Relaxed surfaces of K2TiO3 (Cc)

Miller indices refer to the conventional cell with roughly a = 6.2 Å, b = 13.0 Å, c = 5.4 Å, beta = 91.5°. A slab's termination, or an adsorbate's site, needn't be the most stable one. Unless it was free, the lattice is the bulk crystal's, which may come from another functional.

A (100) slab (16 K, 24 O and 8 Ti atoms), relaxed in r2SCAN with the first 18 atoms held:
48
Lattice="5.6166 0 0 0 13.0291 0 0 0 26.7734" pbc="T T F"
K 0.555 1.19 12.48
Ti 0.657 5.547 12.467
Ti 3.465 7.482 12.467
K 3.363 11.839 12.48
K 3.277 3.386 12.672
K 0.469 9.643 12.672
O 0.27 3.936 13.12
O 2.364 6.063 13.069
O 5.172 6.966 13.069
O 3.078 9.093 13.12
O 3.652 1.064 13.654
O 0.844 11.965 13.654
Ti 3.697 0.968 15.404
K 3.594 5.325 15.417
K 0.786 7.704 15.417
Ti 0.889 12.061 15.404
K 0.7 3.129 15.609
K 3.508 9.901 15.609
K 0.314 1.449 7.701
K 3.122 11.58 7.701
O 3.117 1.189 7.953
O 0.309 11.84 7.953
Ti 3.151 1.025 9.712
Ti 0.343 12.004 9.712
K 3.011 5.012 9.83
K 0.202 8.018 9.83
O 4.879 0.451 10.213
O 2.071 12.578 10.213
O 2.624 2.506 10.49
O 5.432 10.523 10.49
O 0.582 5.541 10.731
O 3.39 7.488 10.731
O 5.398 0.425 16.106
O 2.59 12.604 16.106
O 3.255 2.501 16.2
O 0.446 10.528 16.2
O 0.995 5.411 16.675
O 3.804 7.618 16.675
K 1.534 1.54 17.946
K 4.342 11.489 17.946
Ti 1.027 5.471 18.411
Ti 3.835 7.558 18.411
O 0.998 3.821 19.12
O 2.449 6.492 19.076
O 5.257 6.537 19.076
O 3.806 9.208 19.12
K 3.861 4.287 19.653
K 1.053 8.742 19.653

A (201) slab (16 K, 24 O and 8 Ti atoms), relaxed in r2SCAN with the first 21 atoms held:
48
Lattice="8.9479 0 0 0.538 8.9317 0 0 0 25.573" pbc="T T F"
O 7.714 0.652 10.684
Ti 7.887 2.538 10.682
K 5.623 8.47 10.772
O 0.559 3.167 11.07
O 4.03 6.776 11.814
Ti 4.788 3.007 12.027
O 6.681 3.065 12.028
K 2.22 8.881 11.99
K 7.951 5.623 12.117
O 4.063 1.427 12.415
O 0.79 7.112 13.158
K 7.207 0.113 13.334
O 4.334 4.242 13.373
Ti 4.507 6.128 13.372
K 1.705 3.128 13.461
O 6.127 6.757 13.759
O 0.111 1.434 14.503
K 7.249 3.539 14.679
Ti 1.408 6.597 14.716
O 3.301 6.655 14.718
K 4.033 0.281 14.806
O 0.741 8.561 7.92
O 2.696 6.044 8.063
K 8.966 5.107 8.234
K 5.343 1.82 8.433
Ti 2.372 7.704 8.503
O 3.771 8.779 8.77
O 7.407 3.182 9.111
K 2.183 2.184 9.342
K 5.139 5.595 9.256
O 7.491 7.027 9.387
Ti 8.762 8.23 9.486
O 1.336 7.438 10.09
O 4.205 3.425 10.387
K 2.21 5.262 11.051
O 0.755 4.976 15.103
O 6.211 1.207 15.45
O 0.887 7.846 16.01
Ti 0.585 0.818 16.066
K 3.854 3.702 16.124
O 2.243 1.436 16.393
K 7.126 7.503 16.396
Ti 6.51 1.678 17.151
O 6.233 3.472 17.214
O 8.413 1.494 17.384
K 8.863 4.032 17.474
O 5.542 0.516 18.104
K 3.163 0.462 18.559
